Relaxed structures from a DFT study of Zn on Rh's site at the 1/2⟨110⟩ 60° dislocation in Rh (Fm-3m)

They can include metastable forms and reference structures, such as a clean host or a free molecule. Learned potentials proposed many of the starting structures, and made any amorphous part.

The defect in the dipole's cell (Rh629Zn), relaxed in PBEsol with the first 417 atoms held:
630
Lattice="40.6923 0 -0.6684 1.2043 26.2167 0.6924 0 0 8.0214" pbc="T T T"
Rh 19.523 1.009 -0.283
Rh 39.639 9.877 -0.299
Rh 29.058 0.848 -0.168
Rh 24.29 0.858 -0.246
Rh 25.884 3.016 -0.175
Rh 21.156 3.115 -0.21
Rh 22.783 5.244 -0.15
Rh 38.204 7.618 -0.202
Rh 35.098 9.699 -0.171
Rh 36.579 11.949 -0.233
Rh 33.828 0.95 -0.06
Rh 30.61 3.037 -0.112
Rh 35.337 3.162 -0.056
Rh 27.461 5.187 -0.125
Rh 32.133 5.243 -0.098
Rh 36.815 5.379 -0.078
Rh 33.62 7.463 -0.122
Rh 38.6 1.124 0.007
Rh 40.088 3.338 0.003
Rh 2.021 7.829 0.24
Rh 33.509 24.956 0.602
Rh 0.868 5.543 0.703
Rh 35.343 20.712 0.672
Rh 36.815 22.917 0.705
Rh 38.303 25.131 0.701
Rh 2.701 1.299 0.774
Rh 40.088 20.876 0.786
Rh 41.566 23.092 0.764
Rh 7.524 1.367 0.937
Rh 4.237 3.482 0.891
Rh 40.325 14.306 0.942
Rh 38.699 18.637 0.91
Rh 17.13 1.117 1.041
Rh 12.33 1.321 1.006
Rh 9.119 3.534 1.036
Rh 40.47 7.722 1.049
Rh 38.845 12.043 1.031
Rh 37.264 16.377 1.008
Rh 26.672 0.838 1.121
Rh 21.91 0.917 1.071
Rh 23.523 3.05 1.142
Rh 18.78 3.206 1.115
Rh 13.991 3.427 1.091
Rh 5.761 5.64 1.101
Rh 37.373 9.78 1.11
Rh 35.793 14.118 1.095
Rh 31.446 0.884 1.229
Rh 28.246 3.013 1.191
Rh 25.124 5.201 1.198
Rh 29.797 5.202 1.227
Rh 20.435 5.313 1.179
Rh 34.471 5.305 1.249
Rh 15.682 5.508 1.171
Rh 10.679 5.668 1.161
Rh 31.317 7.41 1.23
Rh 35.918 7.533 1.186
Rh 13.092 7.872 1.235
Rh 32.817 9.634 1.207
Rh 34.31 11.87 1.167
Rh 36.211 1.033 1.312
Rh 32.972 3.09 1.255
Rh 37.709 3.246 1.306
Rh 39.172 5.462 1.281
Rh 8.712 7.89 1.279
Rh 14.644 9.988 1.295
Rh 10.167 10.113 1.344
Rh 4.257 7.856 1.431
Rh 5.706 10.07 1.444
Rh 7.198 12.293 1.428
Rh 11.697 12.292 1.371
Rh 8.709 14.504 1.432
Rh 2.382 25.305 1.436
Rh 2.685 12.212 1.54
Rh 4.172 14.444 1.496
Rh 1.112 16.556 1.548
Rh 5.676 16.668 1.478
Rh 10.244 16.691 1.451
Rh 2.59 18.792 1.498
Rh 7.199 18.879 1.478
Rh 11.812 18.861 1.483
Rh 4.077 21.012 1.474
Rh 13.427 21.012 1.526
Rh 8.749 21.069 1.501
Rh 5.6 23.218 1.488
Rh 7.151 25.407 1.544
Rh 1.209 9.975 1.613
Rh 15.054 23.141 1.586
Rh 10.326 23.24 1.551
Rh 11.919 25.398 1.622
Rh 16.687 25.248 1.658
Rh 31.1 24.913 1.846
Rh 34.413 22.821 1.972
Rh 35.906 25.035 1.999
Rh 0.304 1.219 2.051
Rh 1.797 3.434 2.077
Rh 37.731 20.793 2.1
Rh 39.194 23.009 2.075
Rh 40.692 25.222 2.07
Rh 5.11 1.342 2.204
Rh 40.986 18.722 2.196
Rh 9.931 1.367 2.315
Rh 6.673 3.512 2.323
Rh 3.327 5.594 2.303
Rh 41.111 12.137 2.288
Rh 39.531 16.474 2.272
Rh 36.434 18.532 2.334
Rh 24.29 0.858 2.428
Rh 19.523 1.009 2.391
Rh 14.732 1.227 2.363
Rh 16.392 3.313 2.441
Rh 11.568 3.517 2.406
Rh 39.639 9.877 2.374
Rh 36.579 11.949 2.441
Rh 38.059 14.212 2.351
Rh 35.003 16.28 2.438
Rh 29.058 0.848 2.506
Rh 25.884 3.016 2.499
Rh 21.156 3.115 2.464
Rh 22.783 5.244 2.524
Rh 27.461 5.187 2.549
Rh 18.073 5.403 2.511
Rh 13.223 5.612 2.504
Rh 8.193 5.663 2.482
Rh 38.204 7.618 2.472
Rh 35.098 9.699 2.502
Rh 33.828 0.95 2.613
Rh 30.61 3.037 2.562
Rh 35.337 3.162 2.617
Rh 32.133 5.243 2.576
Rh 36.815 5.379 2.596
Rh 33.62 7.463 2.552
Rh 15.296 7.746 2.563
Rh 10.905 7.923 2.589
Rh 38.6 1.124 2.681
Rh 40.088 3.338 2.677
Rh 6.492 7.859 2.666
Rh 7.936 10.096 2.723
Rh 12.404 10.082 2.652
Rh 9.446 12.31 2.731
Rh 4.946 12.263 2.812
Rh 6.442 14.485 2.795
Rh 10.978 14.492 2.751
Rh 3.393 16.621 2.843
Rh 7.96 16.694 2.798
Rh 12.528 16.655 2.783
Rh 4.893 18.845 2.82
Rh 9.506 18.885 2.816
Rh 1.739 20.95 2.801
Rh 6.413 21.054 2.822
Rh 3.238 23.165 2.794
Rh 4.764 25.371 2.82
Rh 2.021 7.829 2.913
Rh 3.464 10.04 2.855
Rh 1.901 14.385 2.884
Rh 11.086 21.055 2.852
Rh 7.963 23.243 2.859
Rh 12.687 23.206 2.908
Rh 9.538 25.418 2.928
Rh 14.3 25.339 2.979
Rh 35.343 20.712 3.346
Rh 33.509 24.956 3.276
Rh 2.701 1.299 3.447
Rh 0.868 5.543 3.376
Rh 36.815 22.917 3.379
Rh 41.566 23.092 3.438
Rh 38.303 25.131 3.375
Rh 40.088 20.876 3.459
Rh 7.524 1.367 3.611
Rh 4.237 3.482 3.565
Rh 40.325 14.306 3.616
Rh 38.699 18.637 3.584
Rh 21.91 0.917 3.744
Rh 17.13 1.117 3.714
Rh 12.33 1.321 3.679
Rh 9.119 3.534 3.71
Rh 40.47 7.722 3.722
Rh 38.845 12.043 3.705
Rh 37.264 16.377 3.682
Rh 26.672 0.838 3.795
Rh 23.523 3.05 3.816
Rh 18.78 3.206 3.788
Rh 13.991 3.427 3.765
Rh 15.682 5.508 3.845
Rh 5.761 5.64 3.775
Rh 10.679 5.668 3.835
Rh 37.373 9.78 3.784
Rh 34.31 11.87 3.84
Rh 35.793 14.118 3.769
Rh 31.446 0.884 3.903
Rh 28.247 3.013 3.864
Rh 32.972 3.09 3.929
Rh 25.124 5.201 3.871
Rh 29.797 5.202 3.901
Rh 20.435 5.313 3.852
Rh 34.471 5.305 3.923
Rh 31.317 7.41 3.904
Rh 35.918 7.533 3.86
Rh 13.092 7.872 3.909
Rh 32.817 9.634 3.881
Rh 36.211 1.033 3.985
Rh 37.709 3.246 3.98
Rh 39.172 5.462 3.955
Rh 8.712 7.89 3.953
Rh 14.644 9.988 3.969
Rh 10.167 10.113 4.018
Rh 11.697 12.292 4.044
Rh 4.257 7.856 4.105
Rh 5.706 10.07 4.117
Rh 7.198 12.293 4.102
Rh 8.709 14.504 4.106
Rh 10.244 16.691 4.125
Rh 4.077 21.012 4.148
Rh 2.382 25.305 4.11
Rh 2.685 12.212 4.213
Rh 4.172 14.444 4.17
Rh 1.112 16.556 4.222
Rh 5.676 16.668 4.152
Rh 2.59 18.792 4.172
Rh 7.199 18.879 4.152
Rh 11.812 18.861 4.156
Rh 13.427 21.012 4.2
Rh 8.749 21.069 4.175
Rh 5.6 23.218 4.161
Rh 10.326 23.24 4.225
Rh 7.151 25.407 4.217
Rh 1.209 9.975 4.286
Rh 15.054 23.141 4.26
Rh 16.687 25.248 4.332
Rh 11.919 25.398 4.295
Rh 31.1 24.913 4.519
Rh 34.413 22.821 4.646
Rh 0.304 1.219 4.725
Rh 39.194 23.009 4.749
Rh 35.906 25.035 4.672
Rh 40.692 25.222 4.744
Rh 1.797 3.434 4.751
Rh 37.731 20.793 4.774
Rh 5.11 1.342 4.877
Rh 39.531 16.474 4.946
Rh 40.986 18.722 4.87
Rh 14.732 1.227 5.036
Rh 9.931 1.367 4.989
Rh 6.672 3.512 4.996
Rh 3.327 5.594 4.977
Rh 39.639 9.877 5.048
Rh 41.111 12.137 4.962
Rh 38.059 14.212 5.025
Rh 36.434 18.532 5.008
Rh 24.29 0.858 5.102
Rh 19.523 1.009 5.065
Rh 21.156 3.115 5.138
Rh 16.392 3.313 5.115
Rh 11.568 3.517 5.079
Rh 38.204 7.618 5.146
Rh 36.579 11.949 5.114
Rh 35.003 16.28 5.112
Rh 29.058 0.848 5.18
Rh 25.884 3.016 5.173
Rh 30.61 3.037 5.236
Rh 22.783 5.244 5.198
Rh 27.461 5.187 5.223
Rh 32.133 5.243 5.25
Rh 18.073 5.403 5.184
Rh 13.223 5.612 5.177
Rh 8.193 5.663 5.156
Rh 33.62 7.463 5.226
Rh 15.296 7.746 5.237
Rh 35.098 9.699 5.176
Rh 33.828 0.95 5.287
Rh 35.337 3.162 5.291
Rh 40.088 3.338 5.35
Rh 36.815 5.379 5.27
Rh 6.492 7.859 5.34
Rh 10.905 7.923 5.263
Rh 12.404 10.082 5.325
Rh 38.6 1.124 5.354
Rh 7.936 10.096 5.397
Rh 9.446 12.31 5.404
Rh 10.978 14.492 5.425
Rh 3.464 10.04 5.529
Rh 4.946 12.263 5.486
Rh 6.442 14.485 5.469
Rh 3.393 16.621 5.517
Rh 7.96 16.694 5.472
Rh 12.528 16.655 5.456
Rh 4.893 18.845 5.494
Rh 9.506 18.885 5.49
Rh 1.739 20.95 5.475
Rh 6.413 21.054 5.496
Rh 11.086 21.055 5.526
Rh 3.238 23.165 5.468
Rh 7.963 23.243 5.533
Rh 4.764 25.371 5.494
Rh 2.021 7.829 5.587
Rh 1.901 14.385 5.557
Rh 12.687 23.206 5.582
Rh 9.538 25.418 5.602
Rh 14.3 25.339 5.653
Rh 33.509 24.956 5.95
Rh 0.868 5.543 6.05
Rh 35.343 20.712 6.02
Rh 38.303 25.131 6.049
Rh 2.701 1.299 6.121
Rh 40.088 20.876 6.133
Rh 36.815 22.917 6.052
Rh 41.566 23.092 6.112
Rh 4.237 3.482 6.239
Rh 7.524 1.367 6.284
Rh 40.325 14.306 6.29
Rh 38.699 18.637 6.258
Rh 21.91 0.917 6.418
Rh 17.13 1.117 6.388
Rh 12.33 1.321 6.353
Rh 13.991 3.427 6.438
Rh 9.119 3.534 6.383
Rh 5.761 5.64 6.449
Rh 40.47 7.722 6.396
Rh 38.845 12.043 6.378
Rh 35.793 14.118 6.442
Rh 37.264 16.377 6.356
Rh 26.672 0.838 6.469
Rh 23.523 3.05 6.489
Rh 28.247 3.013 6.538
Rh 18.78 3.206 6.462
Rh 25.124 5.201 6.545
Rh 20.435 5.313 6.526
Rh 15.682 5.508 6.518
Rh 10.679 5.668 6.509
Rh 35.918 7.533 6.533
Rh 37.373 9.78 6.457
Rh 34.31 11.87 6.514
Rh 31.446 0.884 6.576
Rh 32.972 3.09 6.603
Rh 29.797 5.202 6.575
Rh 34.471 5.305 6.596
Rh 39.172 5.462 6.629
Rh 31.317 7.41 6.577
Rh 8.712 7.89 6.627
Rh 13.092 7.872 6.583
Rh 32.817 9.634 6.554
Rh 14.644 9.988 6.643
Rh 36.211 1.033 6.659
Rh 37.709 3.246 6.654
Rh 10.167 10.113 6.691
Rh 11.697 12.292 6.718
Rh 4.257 7.856 6.778
Rh 5.706 10.071 6.791
Rh 7.198 12.293 6.775
Rh 4.172 14.444 6.843
Rh 8.709 14.504 6.78
Rh 5.676 16.668 6.826
Rh 10.244 16.691 6.799
Rh 2.59 18.792 6.846
Rh 7.199 18.879 6.826
Rh 11.812 18.861 6.83
Rh 4.077 21.012 6.821
Rh 8.749 21.069 6.848
Rh 5.6 23.218 6.835
Rh 2.382 25.305 6.784
Rh 2.685 12.212 6.887
Rh 1.112 16.556 6.895
Rh 13.427 21.012 6.874
Rh 15.054 23.141 6.934
Rh 10.326 23.24 6.898
Rh 7.151 25.407 6.891
Rh 1.209 9.975 6.96
Rh 16.687 25.248 7.006
Rh 11.919 25.398 6.969
Rh 31.1 24.913 7.193
Rh 34.413 22.821 7.319
Rh 35.906 25.035 7.346
Rh 0.304 1.219 7.398
Rh 1.797 3.434 7.424
Rh 37.731 20.793 7.447
Rh 39.194 23.009 7.422
Rh 40.692 25.222 7.417
Rh 40.986 18.722 7.544
Rh 5.11 1.342 7.551
Rh 41.111 12.137 7.635
Rh 39.531 16.474 7.62
Rh 14.732 1.227 7.71
Rh 9.931 1.367 7.662
Rh 6.672 3.512 7.67
Rh 3.327 5.594 7.651
Rh 38.059 14.212 7.698
Rh 36.434 18.532 7.681
Rh 16.392 3.313 7.788
Rh 11.568 3.517 7.753
Rh 8.193 5.663 7.829
Rh 35.003 16.28 7.785
Rh 18.073 5.403 7.858
Rh 13.223 5.612 7.851
Rh 15.296 7.746 7.911
Rh 10.905 7.924 7.936
Rh 6.492 7.859 8.014
Rh 12.404 10.082 7.999
Rh 7.936 10.096 8.07
Rh 9.446 12.31 8.078
Rh 6.442 14.485 8.143
Rh 10.978 14.492 8.1
Rh 7.96 16.694 8.146
Rh 12.528 16.655 8.131
Rh 1.739 20.95 8.149
Rh 3.238 23.165 8.142
Rh 3.464 10.04 8.202
Rh 4.946 12.263 8.16
Rh 1.901 14.385 8.232
Rh 3.393 16.621 8.191
Rh 4.893 18.845 8.168
Rh 9.506 18.885 8.164
Rh 6.413 21.054 8.171
Rh 11.086 21.055 8.2
Rh 7.963 23.243 8.207
Rh 4.764 25.371 8.168
Rh 12.687 23.206 8.256
Rh 14.3 25.339 8.327
Rh 9.538 25.418 8.276
Rh 33.526 14.042 -0.163
Rh 24.398 7.394 -0.108
Rh 29.012 7.377 -0.103
Rh 19.805 7.524 -0.114
Rh 25.967 9.561 -0.077
Rh 30.535 9.587 -0.103
Rh 21.406 9.662 -0.066
Rh 27.501 11.751 -0.058
Rh 32.039 11.811 -0.12
Rh 29.011 13.962 -0.051
Rh 22.966 11.81 -0.029
Rh 24.513 13.958 0.003
Rh 26.036 16.14 0.028
Rh 27.501 18.363 0.099
Rh 23.125 18.398 0.153
Rh 25.531 20.587 0.221
Rh 30.448 20.615 0.276
Rh 27.093 22.72 0.342
Rh 22.218 22.832 0.288
Rh 23.881 24.934 0.372
Rh 28.686 24.889 0.439
Rh 31.972 22.772 0.484
Rh 34.189 18.425 1.138
Rh 22.096 7.446 1.226
Rh 26.705 7.371 1.234
Rh 17.535 7.625 1.223
Rh 31.266 13.992 1.238
Rh 32.744 16.214 1.198
Rh 23.682 9.596 1.265
Rh 28.252 9.56 1.25
Rh 19.14 9.757 1.275
Rh 25.235 11.757 1.296
Rh 29.77 11.77 1.253
Rh 20.703 11.897 1.318
Rh 16.198 12.117 1.34
Rh 26.762 13.946 1.321
Rh 28.275 16.158 1.326
Rh 22.267 14.038 1.355
Rh 17.767 14.253 1.382
Rh 13.249 14.443 1.403
Rh 23.809 16.174 1.403
Rh 19.328 16.388 1.43
Rh 14.809 16.589 1.444
Rh 29.719 18.398 1.386
Rh 25.308 18.321 1.458
Rh 20.918 18.51 1.495
Rh 16.408 18.732 1.491
Rh 18.138 20.853 1.541
Rh 22.979 20.649 1.554
Rh 28.013 20.59 1.571
Rh 24.644 22.737 1.646
Rh 19.818 22.944 1.611
Rh 32.882 20.66 1.746
Rh 29.535 22.742 1.728
Rh 26.279 24.888 1.736
Rh 21.478 25.029 1.689
Rh 33.525 14.042 2.511
Rh 24.399 7.394 2.566
Rh 29.012 7.377 2.571
Rh 19.805 7.524 2.56
Rh 25.964 9.572 2.597
Rh 30.535 9.587 2.571
Rh 21.406 9.666 2.606
Rh 16.886 9.868 2.619
Rh 27.506 11.749 2.616
Rh 22.966 11.813 2.646
Rh 32.039 11.811 2.554
Rh 29.015 13.958 2.622
Rh 30.492 16.185 2.61
Rh 31.952 18.397 2.621
Rh 18.448 12.002 2.666
Rh 13.95 12.223 2.691
Rh 24.517 13.963 2.677
Rh 20.016 14.14 2.709
Rh 15.513 14.361 2.73
Rh 26.045 16.136 2.708
Rh 21.572 16.272 2.757
Rh 17.087 16.498 2.775
Rh 23.123 18.385 2.821
Rh 27.5 18.36 2.774
Rh 18.677 18.635 2.83
Rh 14.116 18.808 2.824
Rh 25.52 20.579 2.892
Rh 30.448 20.615 2.949
Rh 20.525 20.75 2.883
Rh 15.776 20.943 2.872
Rh 17.43 23.051 2.937
Rh 27.088 22.718 3.015
Rh 22.227 22.822 2.962
Rh 23.88 24.932 3.046
Rh 19.081 25.139 3.01
Rh 28.684 24.888 3.113
Rh 31.972 22.772 3.158
Rh 34.189 18.426 3.812
Rh 22.096 7.446 3.899
Rh 26.704 7.371 3.906
Rh 17.535 7.624 3.897
Rh 23.682 9.596 3.94
Rh 28.252 9.56 3.924
Rh 19.139 9.757 3.947
Rh 29.769 11.77 3.929
Rh 31.265 13.991 3.912
Rh 32.744 16.214 3.869
Rh 25.236 11.754 3.967
Rh 20.702 11.897 3.994
Rh 16.198 12.117 4.014
Rh 26.765 13.944 3.99
Rh 22.267 14.037 4.035
Rh 28.276 16.157 4.003
Rh 17.767 14.252 4.058
Rh 13.249 14.443 4.076
Rh 23.812 16.168 4.07
Rh 19.328 16.388 4.108
Rh 14.809 16.589 4.115
Rh 25.307 18.322 4.144
Rh 29.718 18.398 4.062
Rh 20.923 18.51 4.162
Rh 16.407 18.732 4.165
Rh 22.968 20.643 4.229
Rh 28.013 20.59 4.244
Rh 18.137 20.853 4.216
Rh 24.641 22.734 4.322
Rh 19.818 22.944 4.285
Rh 32.883 20.661 4.419
Rh 29.536 22.742 4.401
Rh 26.278 24.887 4.41
Rh 21.479 25.029 4.362
Rh 24.398 7.394 5.24
Rh 29.011 7.377 5.245
Rh 19.805 7.524 5.234
Rh 30.535 9.587 5.245
Rh 32.039 11.811 5.228
Rh 33.525 14.043 5.185
Rh 25.967 9.561 5.271
Rh 21.406 9.662 5.279
Rh 16.887 9.868 5.293
Rh 22.966 11.809 5.319
Rh 27.501 11.751 5.291
Rh 18.446 12.003 5.339
Rh 24.518 13.947 5.344
Rh 29.011 13.962 5.297
Rh 30.505 16.184 5.282
Rh 31.953 18.399 5.295
Rh 13.949 12.223 5.365
Rh 20.017 14.141 5.384
Rh 15.513 14.36 5.404
Rh 26.037 16.136 5.385
Rh 21.58 16.27 5.434
Rh 17.074 16.499 5.45
Rh 27.498 18.362 5.45
Rh 23.134 18.385 5.5
Rh 18.682 18.631 5.503
Rh 14.115 18.808 5.498
Rh 15.775 20.943 5.546
Rh 25.531 20.589 5.564
Rh 30.448 20.614 5.623
Rh 20.527 20.746 5.557
Rh 22.217 22.831 5.638
Rh 17.43 23.05 5.61
Rh 27.093 22.722 5.69
Rh 23.88 24.934 5.72
Rh 19.08 25.14 5.684
Rh 31.972 22.773 5.832
Rh 28.686 24.889 5.787
Rh 32.745 16.215 6.544
Rh 34.19 18.426 6.485
Rh 22.096 7.446 6.573
Rh 26.705 7.37 6.581
Rh 17.536 7.625 6.571
Rh 23.683 9.6 6.613
Rh 28.251 9.561 6.598
Rh 19.143 9.763 6.622
Rh 25.233 11.759 6.644
Rh 29.769 11.77 6.602
Rh 31.265 13.992 6.586
Rh 20.7 11.89 6.666
Rh 16.198 12.118 6.688
Rh 26.759 13.948 6.668
Rh 22.263 14.022 6.705
Rh 17.769 14.255 6.73
Zn 23.807 16.154 6.747
Rh 28.271 16.161 6.677
Rh 29.717 18.397 6.734
Rh 13.248 14.443 6.75
Rh 19.332 16.386 6.779
Rh 14.808 16.589 6.79
Rh 25.298 18.331 6.813
Rh 20.925 18.506 6.837
Rh 16.408 18.731 6.838
Rh 22.993 20.643 6.898
Rh 28.015 20.592 6.918
Rh 18.137 20.853 6.889
Rh 24.644 22.739 6.995
Rh 19.818 22.943 6.959
Rh 21.478 25.029 7.036
Rh 32.883 20.661 7.093
Rh 29.538 22.743 7.075
Rh 26.28 24.888 7.083
Rh 16.887 9.868 7.966
Rh 18.447 12.003 8.014
Rh 13.949 12.223 8.038
Rh 30.506 16.184 7.955
Rh 31.953 18.399 7.969
Rh 20.018 14.141 8.055
Rh 15.513 14.36 8.077
Rh 21.581 16.273 8.102
Rh 17.074 16.499 8.123
Rh 18.681 18.632 8.176
Rh 14.116 18.807 8.172
Rh 20.529 20.746 8.23
Rh 15.775 20.943 8.22
Rh 17.43 23.05 8.284
Rh 19.08 25.139 8.358
